Relaxed structures from a DFT study of these cases:
- H2 adsorbed on amorphous HfO2 with 6.7 OH per nm², carrying the product of MoOCl4 → MoOCl3* + Cl*
- the reaction MoOCl3* + H2 → MoHOCl2* + HCl on amorphous HfO2 with 6.7 OH per nm², carrying the product of MoOCl4 → MoOCl3* + Cl*
- the reaction MoOCl3* + H2 → MoHCl3(OH)* (with further changes of bonds) on amorphous HfO2 with 6.7 OH per nm², carrying the product of MoOCl4 → MoOCl3* + Cl*

They can include metastable forms and reference structures, such as a clean host or a free molecule. Learned potentials proposed many of the starting structures, and made any amorphous part.

A slab (Cl4H16Hf28MoO64), relaxed in r2SCAN+rVV10 with the first 49 atoms held:
113
Lattice="11.0452 0 0 -0.3012 10.8186 0 0 0 32.5" pbc="T T F"
H 3.936 6.808 6
O 4.146 7.474 6.655
H 0.503 1.544 7.021
H 2.618 3.776 7.006
O 1.034 0.885 7.479
O 1.971 3.436 7.627
H 6.892 8.544 7.691
O 1.544 9.102 7.87
O 9.528 8.735 8.066
Hf 3.057 7.979 8.209
H 4.377 10.627 8.22
O 2.018 6.307 8.3
O 4.565 9.685 8.312
O 6.901 8.256 8.61
Hf -0.088 9.996 8.558
O 10.165 4.413 8.75
Hf 2.333 1.742 8.914
O 4.261 1.958 8.916
Hf 1.026 4.792 8.981
H 6.879 6.044 8.958
O 9.872 0.572 9.287
O 6.962 5.309 9.578
O 7.57 2.533 9.751
Hf 8.725 8.243 9.782
O 1.72 0.124 9.932
Hf 5.617 9.168 10.042
O 1.548 3.061 10.13
Hf 8.717 4.309 10.109
O 3.958 7.954 10.117
Hf 5.618 2.347 10.356
O 9.403 6.454 10.39
O 10.53 9.066 10.431
O 5.564 0.263 10.567
Hf 8.797 1.012 10.78
O 7.66 9.826 10.836
O 0.983 5.385 10.872
O 5.046 4.194 10.951
O 6.887 7.56 10.973
O 9.74 2.813 11.216
Hf 6.206 5.764 11.69
O 1.466 8.172 11.661
Hf 0.732 10.249 11.7
Hf -0.152 6.857 11.828
Hf 0.517 3.438 11.92
O 7.726 4.499 11.956
O 4.279 2.08 12.061
O 6.846 1.814 12.203
Hf 3.387 7.977 12.179
O 5.192 9.052 12.168
O 9.977 0.182 12.25
O 1.014 1.497 12.348
O 4.19 6.142 12.36
O 10.269 5.053 12.594
O 2.81 10.194 12.579
Hf 5.139 0.301 12.668
Hf 7.394 8.706 12.732
Hf 4.029 3.943 12.797
O 9.42 8.123 12.801
O 2.057 4.106 13.139
O 6.816 6.878 13.433
O 6.704 10.46 13.487
Hf 7.41 3.155 13.606
O 5.777 4.353 13.628
O 0.454 9.923 13.727
O 0.407 6.855 13.916
Hf 10.772 1.08 13.982
O -0.063 3.163 14.156
O 8.832 1.781 14.288
O 2.999 8.103 14.263
O 4.486 0.128 14.603
O 3.807 2.755 14.602
Hf 10.244 5.142 14.579
Hf 10.169 8.626 14.751
Hf 2.266 10.089 14.758
O 8.262 4.728 14.858
O 7.911 8.738 14.871
H 5.539 5.304 14.951
Hf 7.879 0.194 15.139
O 1.513 1.254 15.076
O 6.479 1.835 15.099
Hf 1.876 3.34 15.055
O 3.231 5.224 15.291
Hf 7.507 6.701 15.317
O 9.588 10.537 15.344
Hf 1.89 6.816 15.396
O 9.531 6.844 15.594
O 0.767 4.983 15.816
O 5.704 5.799 15.807
O 0.969 8.637 15.858
Hf 4.638 1.641 16.014
H 6.386 3.585 16.629
O 2.987 10.809 16.649
O 2.922 3.144 16.939
O 5.487 3.419 16.927
Hf 4.192 5.052 17.068
O 2.735 6.642 17.323
O 7.151 7.448 17.277
Cl 6.516 10.585 17.32
H 2.639 0.085 17.354
H 7.115 8.408 17.415
H 2.458 2.88 17.747
H 6.324 6.979 17.818
H 2.744 7.275 18.044
O 5.305 6.29 18.316
O 4.682 1.51 18.405
H 5.366 6.091 19.253
O 2.113 1.672 19.373
Cl 3.731 4.157 19.588
Mo 3.733 1.53 19.828
Cl 3.516 10.128 20.332
Cl 4.522 2.124 21.895
H 7.66 6.577 24.451
H 7.044 6.959 24.608

A slab (Cl4H16Hf28MoO64), relaxed in r2SCAN+rVV10 with the first 49 atoms held:
113
Lattice="11.0452 0 0 -0.3012 10.8186 0 0 0 32.5" pbc="T T F"
H 3.936 6.808 6
O 4.146 7.474 6.655
H 0.503 1.544 7.021
H 2.618 3.776 7.006
O 1.034 0.885 7.479
O 1.971 3.436 7.627
H 6.892 8.544 7.691
O 1.544 9.102 7.87
O 9.528 8.735 8.066
Hf 3.057 7.979 8.209
H 4.377 10.627 8.22
O 2.018 6.307 8.3
O 4.565 9.685 8.312
O 6.901 8.256 8.61
Hf -0.088 9.996 8.558
O 10.165 4.413 8.75
Hf 2.333 1.742 8.914
O 4.261 1.958 8.916
Hf 1.026 4.792 8.981
H 6.879 6.044 8.958
O 9.872 0.572 9.287
O 6.962 5.309 9.578
O 7.57 2.533 9.751
Hf 8.725 8.243 9.782
O 1.72 0.124 9.932
Hf 5.617 9.168 10.042
O 1.548 3.061 10.13
Hf 8.717 4.309 10.109
O 3.958 7.954 10.117
Hf 5.618 2.347 10.356
O 9.403 6.454 10.39
O 10.53 9.066 10.431
O 5.564 0.263 10.567
Hf 8.797 1.012 10.78
O 7.66 9.826 10.836
O 0.983 5.385 10.872
O 5.046 4.194 10.951
O 6.887 7.56 10.973
O 9.74 2.813 11.216
Hf 6.206 5.764 11.69
O 1.466 8.172 11.661
Hf 0.732 10.249 11.7
Hf -0.152 6.857 11.828
Hf 0.517 3.438 11.92
O 7.726 4.499 11.956
O 4.279 2.08 12.061
O 6.846 1.814 12.203
Hf 3.387 7.977 12.179
O 5.192 9.052 12.168
O 9.977 0.182 12.25
O 1.014 1.498 12.348
O 4.19 6.142 12.36
O 10.269 5.053 12.594
O 2.81 10.194 12.579
Hf 5.138 0.301 12.668
Hf 7.394 8.707 12.732
Hf 4.029 3.944 12.797
O 9.42 8.123 12.801
O 2.057 4.106 13.14
O 6.815 6.878 13.432
O 6.703 10.46 13.487
Hf 7.409 3.154 13.606
O 5.776 4.353 13.628
O 0.455 9.922 13.727
O 0.407 6.854 13.916
Hf 10.772 1.08 13.982
O -0.064 3.163 14.156
O 8.832 1.781 14.288
O 2.999 8.103 14.263
O 4.486 0.127 14.604
O 3.807 2.755 14.602
Hf 10.243 5.142 14.579
Hf 10.169 8.626 14.751
Hf 2.266 10.087 14.758
O 8.261 4.729 14.858
O 7.91 8.737 14.871
H 5.538 5.305 14.953
Hf 7.879 0.195 15.138
O 1.511 1.254 15.076
O 6.478 1.835 15.098
Hf 1.876 3.34 15.055
O 3.231 5.224 15.293
Hf 7.506 6.701 15.316
O 9.587 10.537 15.343
Hf 1.89 6.815 15.397
O 9.53 6.844 15.595
O 0.767 4.983 15.816
O 5.704 5.798 15.808
O 0.968 8.636 15.858
Hf 4.638 1.641 16.013
H 6.384 3.585 16.629
O 2.985 10.808 16.648
O 2.921 3.143 16.939
O 5.485 3.418 16.927
Hf 4.191 5.052 17.07
O 2.733 6.641 17.324
O 7.148 7.451 17.277
Cl 6.519 10.588 17.321
H 2.634 0.084 17.351
H 7.111 8.411 17.416
H 2.457 2.878 17.746
H 6.327 6.983 17.817
H 2.74 7.275 18.045
O 5.303 6.287 18.318
O 4.682 1.506 18.404
H 5.361 6.09 19.256
O 2.111 1.665 19.37
Cl 3.729 4.151 19.59
Mo 3.731 1.523 19.826
Cl 3.515 10.12 20.325
Cl 4.514 2.113 21.896
H 9.54 8.455 22.316
H 9.516 7.741 22.512

A slab (Cl3H15Hf28MoO64), relaxed in r2SCAN+rVV10 with the first 49 atoms held:
111
Lattice="11.0452 0 0 -0.3012 10.8186 0 0 0 32.5" pbc="T T F"
H 3.936 6.808 6
O 4.146 7.474 6.655
H 0.503 1.544 7.021
H 2.618 3.776 7.006
O 1.034 0.885 7.479
O 1.971 3.436 7.627
H 6.892 8.544 7.691
O 1.544 9.102 7.87
O 9.528 8.735 8.066
Hf 3.057 7.979 8.209
H 4.377 10.627 8.22
O 2.018 6.307 8.3
O 4.565 9.685 8.312
O 6.901 8.256 8.61
Hf -0.088 9.996 8.558
O 10.165 4.413 8.75
Hf 2.333 1.742 8.914
O 4.261 1.958 8.916
Hf 1.026 4.792 8.981
H 6.879 6.044 8.958
O 9.872 0.572 9.287
O 6.962 5.309 9.578
O 7.57 2.533 9.751
Hf 8.725 8.243 9.782
O 1.72 0.124 9.932
Hf 5.617 9.168 10.042
O 1.548 3.061 10.13
Hf 8.717 4.309 10.109
O 3.958 7.954 10.117
Hf 5.618 2.347 10.356
O 9.403 6.454 10.39
O 10.53 9.066 10.431
O 5.564 0.263 10.567
Hf 8.797 1.012 10.78
O 7.66 9.826 10.836
O 0.983 5.385 10.872
O 5.046 4.194 10.951
O 6.887 7.56 10.973
O 9.74 2.813 11.216
Hf 6.206 5.764 11.69
O 1.466 8.172 11.661
Hf 0.732 10.249 11.7
Hf -0.152 6.857 11.828
Hf 0.517 3.438 11.92
O 7.726 4.499 11.956
O 4.279 2.08 12.061
O 6.846 1.814 12.203
Hf 3.387 7.977 12.179
O 5.192 9.052 12.168
O 9.971 0.181 12.253
O 1.009 1.496 12.347
O 4.19 6.142 12.362
O 10.272 5.05 12.594
O 2.808 10.193 12.566
Hf 5.126 0.297 12.663
Hf 7.393 8.708 12.731
Hf 4.033 3.941 12.805
O 9.423 8.124 12.791
O 2.062 4.088 13.144
O 6.821 6.879 13.426
O 6.695 10.46 13.5
Hf 7.418 3.153 13.603
O 5.787 4.359 13.627
O 0.452 9.93 13.729
O 0.41 6.855 13.907
Hf 10.767 1.082 13.982
O -0.059 3.16 14.16
O 8.83 1.782 14.274
O 2.992 8.121 14.264
O 4.455 0.181 14.583
O 3.836 2.8 14.644
Hf 10.256 5.133 14.579
Hf 10.164 8.635 14.742
Hf 2.262 10.107 14.763
O 8.273 4.727 14.853
H 5.576 5.29 14.904
O 7.933 8.727 14.859
Hf 7.871 0.191 15.145
O 1.52 1.262 15.076
Hf 1.887 3.335 15.064
O 6.503 1.85 15.16
O 3.233 5.279 15.254
Hf 7.535 6.692 15.307
Hf 1.866 6.842 15.388
O 9.583 10.544 15.353
O 9.554 6.842 15.587
O 0.781 4.982 15.812
O 5.724 5.788 15.77
O 0.958 8.65 15.861
Hf 4.664 1.625 16.056
O 3.017 10.78 16.637
H 6.427 3.696 16.681
O 2.959 3.194 16.949
O 5.555 3.487 17.037
Hf 4.186 5.121 17.002
Cl 6.296 10.319 17.127
O 2.687 6.625 17.329
O 7.221 7.361 17.293
H 7.218 8.322 17.429
H 2.53 10.801 17.465
H 2.62 2.955 17.82
H 6.323 6.962 17.794
H 2.748 7.264 18.043
O 4.747 1.499 18.276
O 5.23 6.417 18.262
Cl 7.91 2.209 18.787
H 5.331 6.16 19.183
Mo 5.721 2.578 19.322
H 6.32 4.19 19.337
Cl 3.782 4.127 19.56
O 5.618 2.106 20.921

A slab (Cl4H16Hf28MoO64), relaxed in r2SCAN+rVV10 with the first 49 atoms held:
113
Lattice="11.0452 0 0 -0.3012 10.8186 0 0 0 32.5" pbc="T T F"
H 3.936 6.808 6
O 4.146 7.474 6.655
H 0.503 1.544 7.021
H 2.618 3.776 7.006
O 1.034 0.885 7.479
O 1.971 3.436 7.627
H 6.892 8.544 7.691
O 1.544 9.102 7.87
O 9.528 8.735 8.066
Hf 3.057 7.979 8.209
H 4.377 10.627 8.22
O 2.018 6.307 8.3
O 4.565 9.685 8.312
O 6.901 8.256 8.61
Hf -0.088 9.996 8.558
O 10.165 4.413 8.75
Hf 2.333 1.742 8.914
O 4.261 1.958 8.916
Hf 1.026 4.792 8.981
H 6.879 6.044 8.958
O 9.872 0.572 9.287
O 6.962 5.309 9.578
O 7.57 2.533 9.751
Hf 8.725 8.243 9.782
O 1.72 0.124 9.932
Hf 5.617 9.168 10.042
O 1.548 3.061 10.13
Hf 8.717 4.309 10.109
O 3.958 7.954 10.117
Hf 5.618 2.347 10.356
O 9.403 6.454 10.39
O 10.53 9.066 10.431
O 5.564 0.263 10.567
Hf 8.797 1.012 10.78
O 7.66 9.826 10.836
O 0.983 5.385 10.872
O 5.046 4.194 10.951
O 6.887 7.56 10.973
O 9.74 2.813 11.216
Hf 6.206 5.764 11.69
O 1.466 8.172 11.661
Hf 0.732 10.249 11.7
Hf -0.152 6.857 11.828
Hf 0.517 3.438 11.92
O 7.726 4.499 11.956
O 4.279 2.08 12.061
O 6.846 1.814 12.203
Hf 3.387 7.977 12.179
O 5.192 9.052 12.168
O 9.977 0.182 12.25
O 1.014 1.498 12.348
O 4.19 6.142 12.36
O 10.269 5.053 12.594
O 2.81 10.194 12.579
Hf 5.139 0.301 12.668
Hf 7.394 8.706 12.733
Hf 4.029 3.943 12.797
O 9.42 8.123 12.801
O 2.058 4.106 13.139
O 6.815 6.878 13.433
O 6.703 10.46 13.487
Hf 7.41 3.155 13.606
O 5.777 4.354 13.628
O 0.454 9.922 13.727
O 0.407 6.855 13.916
Hf 10.772 1.08 13.982
O -0.063 3.163 14.156
O 8.832 1.781 14.288
O 2.999 8.103 14.263
O 4.486 0.128 14.603
O 3.808 2.755 14.602
Hf 10.244 5.142 14.579
Hf 10.169 8.626 14.751
Hf 2.265 10.089 14.758
O 8.262 4.728 14.858
O 7.91 8.738 14.871
H 5.54 5.303 14.951
Hf 7.879 0.195 15.139
O 1.513 1.253 15.076
O 6.479 1.835 15.099
Hf 1.877 3.341 15.055
O 3.231 5.223 15.291
Hf 7.507 6.702 15.317
O 9.588 10.537 15.344
Hf 1.89 6.817 15.396
O 9.531 6.844 15.595
O 0.767 4.984 15.816
O 5.704 5.798 15.807
O 0.969 8.637 15.858
Hf 4.638 1.641 16.014
H 6.386 3.584 16.63
O 2.988 10.809 16.649
O 2.923 3.143 16.939
O 5.487 3.419 16.929
Hf 4.192 5.052 17.068
O 2.737 6.643 17.322
O 7.149 7.448 17.277
Cl 6.515 10.585 17.32
H 2.639 0.084 17.354
H 7.113 8.408 17.415
H 2.458 2.879 17.745
H 6.322 6.977 17.82
H 2.745 7.276 18.044
O 5.307 6.289 18.316
O 4.679 1.51 18.406
H 5.368 6.089 19.254
O 2.109 1.678 19.37
Cl 3.729 4.16 19.588
Mo 3.728 1.532 19.828
Cl 3.504 10.13 20.333
Cl 4.516 2.126 21.895
H 7.849 8.261 23.77
H 7.341 8.051 24.268

A slab (Cl4H16Hf28MoO64), relaxed in r2SCAN+rVV10 with the first 49 atoms held:
113
Lattice="11.0452 0 0 -0.3012 10.8186 0 0 0 32.5" pbc="T T F"
H 3.936 6.808 6
O 4.146 7.474 6.655
H 0.503 1.544 7.021
H 2.618 3.776 7.006
O 1.034 0.885 7.479
O 1.971 3.436 7.627
H 6.892 8.544 7.691
O 1.544 9.102 7.87
O 9.528 8.735 8.066
Hf 3.057 7.979 8.209
H 4.377 10.627 8.22
O 2.018 6.307 8.3
O 4.565 9.685 8.312
O 6.901 8.256 8.61
Hf -0.088 9.996 8.558
O 10.165 4.413 8.75
Hf 2.333 1.742 8.914
O 4.261 1.958 8.916
Hf 1.026 4.792 8.981
H 6.879 6.044 8.958
O 9.872 0.572 9.287
O 6.962 5.309 9.578
O 7.57 2.533 9.751
Hf 8.725 8.243 9.782
O 1.72 0.124 9.932
Hf 5.617 9.168 10.042
O 1.548 3.061 10.13
Hf 8.717 4.309 10.109
O 3.958 7.954 10.117
Hf 5.618 2.347 10.356
O 9.403 6.454 10.39
O 10.53 9.066 10.431
O 5.564 0.263 10.567
Hf 8.797 1.012 10.78
O 7.66 9.826 10.836
O 0.983 5.385 10.872
O 5.046 4.194 10.951
O 6.887 7.56 10.973
O 9.74 2.813 11.216
Hf 6.206 5.764 11.69
O 1.466 8.172 11.661
Hf 0.732 10.249 11.7
Hf -0.152 6.857 11.828
Hf 0.517 3.438 11.92
O 7.726 4.499 11.956
O 4.279 2.08 12.061
O 6.846 1.814 12.203
Hf 3.387 7.977 12.179
O 5.192 9.052 12.168
O 9.976 0.182 12.25
O 1.014 1.497 12.348
O 4.19 6.142 12.36
O 10.269 5.052 12.594
O 2.81 10.194 12.578
Hf 5.139 0.302 12.668
Hf 7.392 8.706 12.733
Hf 4.029 3.943 12.797
O 9.419 8.123 12.799
O 2.057 4.105 13.14
O 6.814 6.878 13.433
O 6.703 10.461 13.488
Hf 7.409 3.155 13.607
O 5.776 4.353 13.628
O 0.454 9.922 13.727
O 0.407 6.855 13.915
Hf 10.773 1.079 13.983
O -0.063 3.162 14.157
O 8.832 1.781 14.289
O 2.998 8.103 14.263
O 4.485 0.13 14.601
O 3.807 2.756 14.605
Hf 10.244 5.141 14.579
Hf 10.167 8.626 14.747
Hf 2.267 10.09 14.756
O 8.262 4.728 14.858
O 7.91 8.737 14.87
H 5.542 5.3 14.952
Hf 7.879 0.196 15.14
O 1.513 1.253 15.076
O 6.477 1.836 15.1
Hf 1.876 3.34 15.057
O 3.232 5.225 15.292
Hf 7.507 6.701 15.317
O 9.587 10.537 15.344
Hf 1.89 6.815 15.395
O 9.531 6.844 15.593
O 0.767 4.984 15.815
O 5.707 5.794 15.809
O 0.967 8.636 15.858
Hf 4.637 1.64 16.017
H 6.383 3.581 16.633
O 2.99 10.804 16.646
O 2.918 3.15 16.943
O 5.484 3.416 16.933
Hf 4.192 5.054 17.069
O 2.733 6.643 17.323
O 7.151 7.45 17.275
Cl 6.506 10.592 17.318
H 2.641 0.062 17.354
H 7.121 8.41 17.415
H 2.451 2.884 17.748
H 6.318 6.982 17.817
H 2.742 7.28 18.042
H 0.441 9.943 17.973
O 5.304 6.303 18.312
O 4.657 1.507 18.41
H 0.373 10.481 18.486
H 5.365 6.109 19.25
O 2.093 1.736 19.388
Cl 3.753 4.173 19.595
Mo 3.711 1.549 19.835
Cl 3.431 10.144 20.332
Cl 4.528 2.12 21.896

A slab (Cl4H14Hf28MoO64), relaxed in r2SCAN+rVV10 with the first 49 atoms held:
111
Lattice="11.0452 0 0 -0.3012 10.8186 0 0 0 32.5" pbc="T T F"
H 3.936 6.808 6
O 4.146 7.474 6.655
H 0.503 1.544 7.021
H 2.618 3.776 7.006
O 1.034 0.885 7.479
O 1.971 3.436 7.627
H 6.892 8.544 7.691
O 1.544 9.102 7.87
O 9.528 8.735 8.066
Hf 3.057 7.979 8.209
H 4.377 10.627 8.22
O 2.018 6.307 8.3
O 4.565 9.685 8.312
O 6.901 8.256 8.61
Hf -0.088 9.996 8.558
O 10.165 4.413 8.75
Hf 2.333 1.742 8.914
O 4.261 1.958 8.916
Hf 1.026 4.792 8.981
H 6.879 6.044 8.958
O 9.872 0.572 9.287
O 6.962 5.309 9.578
O 7.57 2.533 9.751
Hf 8.725 8.243 9.782
O 1.72 0.124 9.932
Hf 5.617 9.168 10.042
O 1.548 3.061 10.13
Hf 8.717 4.309 10.109
O 3.958 7.954 10.117
Hf 5.618 2.347 10.356
O 9.403 6.454 10.39
O 10.53 9.066 10.431
O 5.564 0.263 10.567
Hf 8.797 1.012 10.78
O 7.66 9.826 10.836
O 0.983 5.385 10.872
O 5.046 4.194 10.951
O 6.887 7.56 10.973
O 9.74 2.813 11.216
Hf 6.206 5.764 11.69
O 1.466 8.172 11.661
Hf 0.732 10.249 11.7
Hf -0.152 6.857 11.828
Hf 0.517 3.438 11.92
O 7.726 4.499 11.956
O 4.279 2.08 12.061
O 6.846 1.814 12.203
Hf 3.387 7.977 12.179
O 5.192 9.052 12.168
O 9.976 0.18 12.253
O 1.012 1.495 12.348
O 4.184 6.14 12.358
O 10.275 5.05 12.599
O 2.806 10.191 12.578
Hf 5.14 0.303 12.663
Hf 7.388 8.7 12.739
Hf 4.033 3.942 12.798
O 9.42 8.119 12.8
O 2.062 4.087 13.139
O 6.8 6.887 13.445
O 6.697 10.462 13.491
Hf 7.417 3.156 13.61
O 5.783 4.362 13.618
O 0.451 9.92 13.73
O 0.415 6.854 13.913
Hf 10.772 1.074 13.981
O -0.059 3.155 14.163
O 8.834 1.776 14.278
O 3.001 8.104 14.263
O 4.471 0.151 14.589
O 3.837 2.77 14.626
Hf 10.25 5.137 14.583
Hf 10.16 8.629 14.747
Hf 2.265 10.094 14.758
O 8.278 4.717 14.859
H 5.618 5.194 14.922
O 7.923 8.749 14.867
Hf 1.881 3.327 15.05
Hf 7.873 0.201 15.134
O 1.526 1.245 15.07
O 6.48 1.866 15.095
O 3.23 5.221 15.259
Hf 7.513 6.707 15.347
Hf 1.886 6.832 15.39
O 9.586 10.545 15.357
O 9.541 6.843 15.587
O 0.783 4.978 15.82
O 5.747 5.681 15.803
O 0.968 8.632 15.864
Hf 4.649 1.616 16.038
O 3.029 10.772 16.643
H 6.405 3.539 16.788
O 2.955 3.111 16.918
Hf 4.192 5.018 16.993
O 5.508 3.352 17.087
O 7.129 7.407 17.236
Cl 6.334 10.631 17.235
O 2.833 6.658 17.285
H 2.802 0.004 17.445
H 7.197 8.341 17.463
H 2.595 2.907 17.791
H 6.141 6.796 17.931
H 2.845 7.241 18.047
O 5.33 6.235 18.363
O 4.357 1.495 18.56
H 5.634 5.794 19.171
Cl 3.451 4.258 19.499
Mo 4.979 2.228 19.995
Cl 6.518 3.977 20.334
Cl 6.647 0.77 20.498
O 3.922 1.901 21.243

A slab (Cl4H16Hf28MoO64), relaxed in r2SCAN+rVV10 with the first 49 atoms held:
113
Lattice="11.0452 0 0 -0.3012 10.8186 0 0 0 32.5" pbc="T T F"
H 3.936 6.808 6
O 4.146 7.474 6.655
H 0.503 1.544 7.021
H 2.618 3.776 7.006
O 1.034 0.885 7.479
O 1.971 3.436 7.627
H 6.892 8.544 7.691
O 1.544 9.102 7.87
O 9.528 8.735 8.066
Hf 3.057 7.979 8.209
H 4.377 10.627 8.22
O 2.018 6.307 8.3
O 4.565 9.685 8.312
O 6.901 8.256 8.61
Hf -0.088 9.996 8.558
O 10.165 4.413 8.75
Hf 2.333 1.742 8.914
O 4.261 1.958 8.916
Hf 1.026 4.792 8.981
H 6.879 6.044 8.958
O 9.872 0.572 9.287
O 6.962 5.309 9.578
O 7.57 2.533 9.751
Hf 8.725 8.243 9.782
O 1.72 0.124 9.932
Hf 5.617 9.168 10.042
O 1.548 3.061 10.13
Hf 8.717 4.309 10.109
O 3.958 7.954 10.117
Hf 5.618 2.347 10.356
O 9.403 6.454 10.39
O 10.53 9.066 10.431
O 5.564 0.263 10.567
Hf 8.797 1.012 10.78
O 7.66 9.826 10.836
O 0.983 5.385 10.872
O 5.046 4.194 10.951
O 6.887 7.56 10.973
O 9.74 2.813 11.216
Hf 6.206 5.764 11.69
O 1.466 8.172 11.661
Hf 0.732 10.249 11.7
Hf -0.152 6.857 11.828
Hf 0.517 3.438 11.92
O 7.726 4.499 11.956
O 4.279 2.08 12.061
O 6.846 1.814 12.203
Hf 3.387 7.977 12.179
O 5.192 9.052 12.168
O 9.994 0.176 12.234
O 1.018 1.502 12.351
O 4.183 6.14 12.355
O 10.278 5.05 12.6
O 2.799 10.183 12.578
Hf 5.157 0.304 12.659
Hf 4.019 3.954 12.78
O 9.413 8.118 12.806
Hf 7.386 8.711 12.757
O 2.048 4.11 13.154
O 6.797 6.882 13.453
O 6.701 10.466 13.533
Hf 7.419 3.162 13.594
O 5.77 4.358 13.607
O 0.449 9.912 13.73
O 0.405 6.853 13.928
Hf 10.77 1.072 13.975
O 8.824 1.759 14.218
O -0.062 3.154 14.173
O 3.004 8.093 14.266
O 4.454 0.119 14.575
O 3.812 2.781 14.58
Hf 10.247 5.134 14.588
O 8.271 4.724 14.81
Hf 10.153 8.613 14.754
Hf 2.249 10.081 14.762
O 7.915 8.73 14.886
H 5.604 5.152 14.974
O 1.522 1.242 15.07
O 6.462 1.88 15.058
Hf 1.869 3.341 15.07
Hf 7.882 0.24 15.185
O 3.235 5.196 15.327
Hf 7.499 6.671 15.332
O 9.581 10.535 15.335
Hf 1.902 6.809 15.403
O 9.519 6.831 15.603
O 0.775 4.978 15.83
Hf 4.619 1.629 15.933
O 5.771 5.617 15.855
O 0.976 8.63 15.865
O 3.289 0.053 16.687
H 6.352 3.44 16.711
O 2.974 3.034 16.939
O 5.504 3.248 17.136
Hf 4.2 5.001 17.101
O 7.039 7.537 17.215
Cl 6.073 10.528 17.15
H 2.583 0.229 17.317
O 2.786 6.639 17.309
H 6.842 8.486 17.257
Cl 8.915 1.985 17.36
H 2.624 2.882 17.829
H 6.297 6.998 17.803
H 2.735 7.214 18.075
Cl 8.474 4.986 18.282
O 5.352 6.221 18.32
H 7.007 1.598 18.844
Mo 7.849 2.994 19.259
H 5.243 6.203 19.273
Cl 3.501 4.255 19.509
H 5.37 3.61 19.865
O 6.325 3.456 20.129
O 8.903 2.494 20.437
